Relaxed structures from a DFT study of these cases:
- the reaction Sc* + F* + HI(g) → ScI* + HF(g) at a top Sc atom (originally bonded to 5 F) on ScF3(100) at its fivefold site
- the reaction ScI* + 2 F* → Sc vacancy + ScF2I(g) at a top Sc atom (originally bonded to 5 F) on ScF3(100) at its fivefold site
- the reaction Sc* + 3 F* → Sc vacancy + ScF3(g) at a top Sc atom (originally bonded to 5 F) on ScF3(100) at its fivefold site
- the reaction Sc* + 3 F* + HI(g) → Sc vacancy + ScF2I(g) + HF(g) at a top Sc atom (originally bonded to 5 F) on ScF3(100) at its fivefold site
- the etch reaction ScF3(s) + HI(g) → ScF2I(g) + HF(g) of bulk ScF3 (Pm-3m)
- the reaction Sc* + F* + SiI4(g) → ScI* + SiFI3(g) at a top Sc atom (originally bonded to 5 F) on ScF3(100) at its fivefold site
- the reaction Sc* + 3 F* + SiI4(g) → Sc vacancy + ScF2I(g) + SiFI3(g) at a top Sc atom (originally bonded to 5 F) on ScF3(100) at its fivefold site
- a top Sc atom (originally bonded to 5 F) carrying 1 I (the surface has 1 F fewer) on ScF3(100) at its fivefold site

They can include metastable forms and reference structures, such as a clean host or a free molecule. Learned potentials proposed many of the starting structures, and made any amorphous part.

A slab (89 F, 1 I and 30 Sc atoms), relaxed in r2SCAN+rVV10 with the first 35 atoms held:
120
Lattice="12.7155 0 0 0 12.7155 0 0 0 32.5" pbc="T T F"
F 8.837 1.39 6.002
F 1.21 3.934 6.002
F 6.298 6.477 6
F 11.379 9.02 6.001
F 3.749 11.561 6.002
Sc 8.912 1.263 7.825
Sc 1.282 3.806 7.824
Sc 6.368 6.349 7.822
Sc 11.455 8.892 7.823
Sc 3.825 11.435 7.824
F 10.866 0.598 7.906
F 0.639 1.844 7.917
F 3.237 3.141 7.907
F 5.725 4.387 7.915
F 8.323 5.684 7.906
F 10.812 6.931 7.918
F 0.694 8.227 7.903
F 3.183 9.474 7.919
F 5.78 10.771 7.904
F 8.268 12.017 7.918
F 4.487 0.663 8.087
F 6.963 1.904 8.101
F 9.573 3.205 8.089
F 12.049 4.447 8.099
F 1.943 5.748 8.091
F 4.419 6.989 8.096
F 7.029 8.292 8.088
F 9.506 9.533 8.1
F 12.117 10.835 8.087
F 1.877 12.076 8.102
Sc 0.005 0.001 8.293
Sc 5.091 2.544 8.293
Sc 10.177 5.087 8.293
Sc 2.548 7.63 8.292
Sc 7.634 10.173 8.293
F 8.95 1.137 9.996
F 1.322 3.699 9.974
F 6.415 6.201 9.974
F 11.518 8.769 9.974
F 3.902 11.32 9.978
F 12.654 0.129 10.207
F 5.045 2.698 10.207
F 10.113 5.251 10.206
F 2.472 7.768 10.209
F 7.552 10.373 10.197
F 6.955 8.287 11.841
F 9.502 3.2 11.922
Sc 1.272 3.803 11.929
Sc 6.366 6.358 11.926
Sc 11.45 8.88 11.927
Sc 3.822 11.442 11.93
F 4.417 0.654 11.992
Sc 8.907 1.263 11.973
F 6.968 1.854 12.042
F 12.062 4.404 12.019
F 1.867 5.738 12.009
F 4.435 6.944 12.003
F 9.518 9.491 11.977
F 12.052 10.805 11.997
F 1.898 12.03 11.983
F 3.188 3.222 12.149
F 10.825 0.65 12.197
F 0.681 1.887 12.206
F 8.273 5.768 12.216
F 10.853 6.971 12.212
F 0.646 8.296 12.223
F 3.23 9.525 12.203
Sc 7.63 10.156 12.219
F 5.737 10.844 12.229
F 8.308 12.049 12.245
Sc 5.089 2.546 12.266
F 5.773 4.453 12.252
Sc 10.169 5.065 12.27
Sc 2.55 7.621 12.27
Sc 0.005 12.697 12.269
F 8.918 1.533 13.993
F 1.237 3.926 13.999
F 6.337 6.646 13.999
F 11.337 9.012 13.995
F 3.754 11.591 14.004
F 5.02 2.463 14.216
F 10.201 4.926 14.227
F 2.633 7.519 14.226
F 7.585 9.71 14.158
F 0.103 12.534 14.215
F 8.235 11.988 15.183
Sc 8.843 1.116 15.926
Sc 1.261 3.795 15.916
Sc 6.385 6.455 15.913
Sc 11.427 8.84 15.904
Sc 3.806 11.477 15.919
F 10.75 0.52 15.994
F 5.748 4.566 16.048
F 6.988 1.839 16.074
F 0.646 1.907 16.08
F 8.226 5.761 16.118
F 10.809 6.97 16.133
F 0.59 8.231 16.061
F 3.222 9.583 16.128
Sc 7.675 10.281 16.102
F 5.711 10.805 16.113
F 3.124 3.178 16.202
F 9.539 9.491 16.234
F 4.439 0.597 16.312
Sc 5.107 2.586 16.347
F 9.491 3.005 16.308
F 12.116 4.382 16.287
F 1.903 5.657 16.261
F 4.527 7.026 16.307
F 12.059 10.682 16.302
F 1.95 12.03 16.295
Sc 10.135 4.969 16.371
Sc 2.546 7.624 16.363
F 7.012 8.328 16.443
Sc 12.684 12.67 16.353
F 12.616 0.113 18.172
F 5.183 2.73 18.167
F 10.076 5.145 18.189
F 2.448 7.752 18.185
I 8.22 12.057 18.324

A slab (89 F, 1 I and 30 Sc atoms), relaxed in r2SCAN+rVV10 with the first 35 atoms held:
120
Lattice="12.7155 0 0 0 12.7155 0 0 0 32.5" pbc="T T F"
F 8.837 1.39 6.002
F 1.21 3.934 6.002
F 6.298 6.477 6
F 11.379 9.02 6.001
F 3.749 11.561 6.002
Sc 8.912 1.263 7.825
Sc 1.282 3.806 7.824
Sc 6.368 6.349 7.822
Sc 11.455 8.892 7.823
Sc 3.825 11.435 7.824
F 10.866 0.598 7.906
F 0.639 1.844 7.917
F 3.237 3.141 7.907
F 5.725 4.387 7.915
F 8.323 5.684 7.906
F 10.812 6.931 7.918
F 0.694 8.227 7.903
F 3.183 9.474 7.919
F 5.78 10.771 7.904
F 8.268 12.017 7.918
F 4.487 0.663 8.087
F 6.963 1.904 8.101
F 9.573 3.205 8.089
F 12.049 4.447 8.099
F 1.943 5.748 8.091
F 4.419 6.989 8.096
F 7.029 8.292 8.088
F 9.506 9.533 8.1
F 12.117 10.835 8.087
F 1.877 12.076 8.102
Sc 0.005 0.001 8.293
Sc 5.091 2.544 8.293
Sc 10.177 5.087 8.293
Sc 2.548 7.63 8.292
Sc 7.634 10.173 8.293
F 8.995 1.234 9.997
F 1.332 3.719 9.976
F 6.439 6.268 9.98
F 11.544 8.868 9.976
F 3.903 11.329 9.976
F 12.625 0.082 10.211
F 5.015 2.674 10.204
F 10.053 5.108 10.205
F 2.47 7.748 10.211
F 7.527 10.226 10.206
Sc 1.284 3.806 11.931
Sc 6.367 6.361 11.935
F 10.876 6.966 11.94
Sc 11.45 8.89 11.932
Sc 3.825 11.442 11.93
F 4.418 0.657 12.018
Sc 8.914 1.263 11.976
F 6.985 1.886 12.01
F 12.06 4.389 12.027
F 1.859 5.741 12.038
F 4.437 6.951 12.011
F 9.524 9.481 12.023
F 1.893 12.021 11.958
F 8.329 12.047 12.017
F 6.961 8.285 12.077
F 12.031 10.813 12.14
F 10.845 0.694 12.22
F 0.707 1.888 12.154
F 3.197 3.236 12.178
F 9.51 3.203 12.184
F 5.776 4.449 12.172
Sc 10.184 5.096 12.236
F 8.284 5.767 12.214
F 0.654 8.32 12.221
F 3.239 9.522 12.192
F 5.736 10.855 12.225
Sc 5.099 2.546 12.266
Sc 2.549 7.628 12.276
Sc 7.641 10.183 12.274
Sc 0.016 12.708 12.275
F 8.745 1.093 13.998
F 1.207 3.878 14.008
F 6.304 6.454 14.009
F 11.297 8.742 14.014
F 3.712 11.572 13.997
F 5.093 2.5 14.217
F 10.386 5.471 14.182
F 2.607 7.519 14.234
F 7.735 10.204 14.234
F 0.177 12.64 14.223
F 9.562 3.269 15.202
Sc 8.966 1.42 15.935
Sc 1.282 3.792 15.924
Sc 6.372 6.423 15.924
Sc 11.403 8.804 15.935
Sc 3.811 11.471 15.914
F 10.834 0.708 15.961
F 7.061 1.979 16.132
F 3.153 3.203 16.14
Sc 10.144 4.963 16.127
F 0.567 8.193 16.125
F 3.198 9.578 16.123
F 12.062 10.675 16.135
F 5.691 10.857 16.129
F 4.446 0.61 16.243
F 0.673 1.931 16.234
F 12.103 4.44 16.221
F 5.765 4.544 16.159
F 8.27 5.755 16.169
F 7.014 8.276 16.202
F 1.894 5.651 16.286
F 4.516 7.002 16.293
F 9.581 9.489 16.281
F 1.96 12.048 16.339
F 8.349 12.23 16.282
Sc 5.124 2.572 16.36
Sc 2.544 7.626 16.375
Sc 7.664 10.282 16.382
Sc 12.697 12.667 16.352
F 10.788 6.924 16.459
F 5.098 2.631 18.188
F 2.474 7.731 18.199
F 7.571 10.216 18.205
F 12.51 12.645 18.169
I 9.582 3.181 18.342

A slab (89 F, 1 I and 30 Sc atoms), relaxed in r2SCAN+rVV10 with the first 35 atoms held:
120
Lattice="12.7155 0 0 0 12.7155 0 0 0 32.5" pbc="T T F"
F 8.837 1.39 6.002
F 1.21 3.934 6.002
F 6.298 6.477 6
F 11.379 9.02 6.001
F 3.749 11.561 6.002
Sc 8.912 1.263 7.825
Sc 1.282 3.806 7.824
Sc 6.368 6.349 7.822
Sc 11.455 8.892 7.823
Sc 3.825 11.435 7.824
F 10.866 0.598 7.906
F 0.639 1.844 7.917
F 3.237 3.141 7.907
F 5.725 4.387 7.915
F 8.323 5.684 7.906
F 10.812 6.931 7.918
F 0.694 8.227 7.903
F 3.183 9.474 7.919
F 5.78 10.771 7.904
F 8.268 12.017 7.918
F 4.487 0.663 8.087
F 6.963 1.904 8.101
F 9.573 3.205 8.089
F 12.049 4.447 8.099
F 1.943 5.748 8.091
F 4.419 6.989 8.096
F 7.029 8.292 8.088
F 9.506 9.533 8.1
F 12.117 10.835 8.087
F 1.877 12.076 8.102
Sc 0.005 0.001 8.293
Sc 5.091 2.544 8.293
Sc 10.177 5.087 8.293
Sc 2.548 7.63 8.292
Sc 7.634 10.173 8.293
F 9.009 1.151 9.995
F 1.343 3.704 9.982
F 6.444 6.215 9.974
F 11.531 8.79 9.97
F 3.914 11.352 9.969
F 12.605 0.14 10.211
F 5.03 2.67 10.208
F 10.015 5.224 10.199
F 2.459 7.748 10.204
F 7.555 10.318 10.206
F 12.041 4.407 11.818
F 6.972 1.863 11.894
Sc 6.379 6.344 11.926
Sc 11.462 8.891 11.924
Sc 3.821 11.433 11.92
Sc 8.898 1.262 11.951
Sc 1.261 3.808 11.955
F 1.9 5.728 12.048
F 4.455 6.948 11.966
F 6.975 8.27 11.973
F 9.53 9.495 11.993
F 12.048 10.82 11.996
F 1.895 12.036 11.953
F 4.417 0.65 12.076
F 3.198 3.2 12.114
F 9.51 3.181 12.068
F 3.236 9.522 12.137
F 0.69 1.88 12.209
F 5.761 4.437 12.234
F 8.281 5.741 12.242
F 10.859 6.983 12.152
F 0.66 8.296 12.222
F 5.736 10.845 12.212
F 8.315 12.059 12.215
F 10.809 0.667 12.309
Sc 5.097 2.537 12.251
Sc 10.198 5.077 12.251
Sc 2.566 7.616 12.261
Sc 7.639 10.157 12.261
Sc 0.008 12.705 12.274
F 8.65 1.407 14.025
F 0.871 4.011 13.956
F 6.295 6.501 13.997
F 11.378 9.006 13.993
F 3.706 11.51 13.991
F 5.479 2.347 14.221
F 10.354 5.045 14.202
F 2.725 7.583 14.207
F 7.665 9.989 14.212
F 0.151 12.5 14.219
F 3.135 3.219 14.756
Sc 1.433 3.758 15.843
Sc 9.026 1.222 15.907
Sc 6.423 6.335 15.903
Sc 11.504 8.879 15.906
Sc 3.852 11.436 15.899
F 10.861 0.587 16.025
F 0.827 1.85 15.988
Sc 4.587 2.706 16.019
F 5.527 4.509 16.048
F 0.673 8.253 16.031
F 8.406 12.049 15.962
F 4.204 0.713 16.1
F 9.701 3.077 16.057
F 2.072 5.637 16.096
F 8.258 5.603 16.072
F 3.326 9.548 16.144
F 5.75 10.929 16.12
F 10.908 7.001 16.189
F 12.283 4.375 16.344
Sc 10.312 5.024 16.336
F 4.604 7.007 16.346
Sc 2.62 7.597 16.342
F 7.069 8.172 16.279
F 9.635 9.473 16.265
Sc 7.689 10.152 16.342
F 12.123 10.717 16.317
F 2 11.921 16.398
Sc 0.096 12.677 16.359
F 3.019 3.215 17.157
I 6.913 1.914 17.729
F 10.084 5.049 18.149
F 12.65 0.187 18.166
F 2.446 7.665 18.163
F 7.621 10.323 18.161

A slab (89 F, 1 I and 30 Sc atoms), relaxed in r2SCAN+rVV10 with the first 35 atoms held:
120
Lattice="12.7155 0 0 0 12.7155 0 0 0 32.5" pbc="T T F"
F 8.837 1.39 6.002
F 1.21 3.934 6.002
F 6.298 6.477 6
F 11.379 9.02 6.001
F 3.749 11.561 6.002
Sc 8.912 1.263 7.825
Sc 1.282 3.806 7.824
Sc 6.368 6.349 7.822
Sc 11.455 8.892 7.823
Sc 3.825 11.435 7.824
F 10.866 0.598 7.906
F 0.639 1.844 7.917
F 3.237 3.141 7.907
F 5.725 4.387 7.915
F 8.323 5.684 7.906
F 10.812 6.931 7.918
F 0.694 8.227 7.903
F 3.183 9.474 7.919
F 5.78 10.771 7.904
F 8.268 12.017 7.918
F 4.487 0.663 8.087
F 6.963 1.904 8.101
F 9.573 3.205 8.089
F 12.049 4.447 8.099
F 1.943 5.748 8.091
F 4.419 6.989 8.096
F 7.029 8.292 8.088
F 9.506 9.533 8.1
F 12.117 10.835 8.087
F 1.877 12.076 8.102
Sc 0.005 0.001 8.293
Sc 5.091 2.544 8.293
Sc 10.177 5.087 8.293
Sc 2.548 7.63 8.292
Sc 7.634 10.173 8.293
F 8.997 1.235 9.991
F 1.341 3.703 9.974
F 6.446 6.307 9.983
F 11.494 8.804 9.969
F 3.924 11.355 9.979
F 12.633 0.148 10.207
F 4.975 2.541 10.201
F 10.086 5.167 10.216
F 2.481 7.762 10.204
F 7.536 10.239 10.213
Sc 1.283 3.82 11.927
F 5.802 4.397 11.908
Sc 11.457 8.901 11.921
Sc 3.828 11.45 11.931
Sc 8.912 1.257 11.952
F 12.063 4.394 11.981
F 1.867 5.754 12.011
Sc 6.367 6.337 11.958
F 4.441 6.968 12.026
F 12.026 10.839 11.998
F 1.899 12.039 11.953
F 8.34 12.045 11.989
F 4.424 0.653 12.103
F 6.984 1.845 12.056
F 6.957 8.287 12.062
F 9.514 9.467 12.065
F 10.838 0.695 12.24
F 0.702 1.9 12.208
F 3.194 3.236 12.183
F 9.487 3.189 12.168
F 8.304 5.796 12.233
F 10.886 6.982 12.162
F 0.655 8.331 12.162
F 3.24 9.537 12.162
Sc 0.018 0.002 12.264
Sc 5.098 2.558 12.26
Sc 10.188 5.088 12.284
Sc 2.556 7.639 12.263
Sc 7.638 10.175 12.261
F 5.741 10.848 12.251
F 8.779 1.126 14.033
F 1.211 3.97 13.996
F 6.147 5.987 13.962
F 11.422 9.022 13.993
F 3.708 11.542 14.003
F 5.118 2.647 14.216
F 10.352 5.055 14.238
F 2.549 7.614 14.216
F 7.835 10.555 14.237
F 0.155 12.552 14.212
F 6.957 8.226 14.759
Sc 6.42 6.519 15.849
F 10.836 0.738 15.916
Sc 8.955 1.386 15.939
Sc 1.297 3.88 15.913
Sc 11.462 8.953 15.906
Sc 3.844 11.52 15.912
F 8.323 5.89 15.978
Sc 7.472 9.67 16.031
F 0.707 1.981 16.073
F 7.094 2.053 16.075
F 4.54 7.148 16.126
F 0.625 8.397 16.137
F 9.464 9.277 16.125
F 5.666 10.613 16.073
F 4.576 0.628 16.155
F 9.588 3.199 16.225
F 3.168 3.261 16.196
F 1.919 5.741 16.219
F 10.983 7.061 16.221
F 3.162 9.674 16.185
Sc 0.023 0.053 16.335
F 5.801 4.647 16.323
F 11.965 10.824 16.292
F 2.004 12.14 16.327
Sc 5.152 2.679 16.355
F 12.167 4.456 16.359
Sc 10.213 5.171 16.376
Sc 2.578 7.699 16.355
F 6.968 8.095 17.162
I 8.274 11.986 17.751
F 12.577 0.195 18.151
F 5.148 2.514 18.175
F 10.017 5.214 18.193
F 2.547 7.715 18.185

A molecule (2 F, 1 I and 1 Sc atoms), relaxed in r2SCAN+rVV10:
4
pbc="F F F"
Sc -0.115 -0.147 -0.041
F -0.048 -0.998 -1.652
F -1.341 -0.768 1.158
I 1.503 1.912 0.535
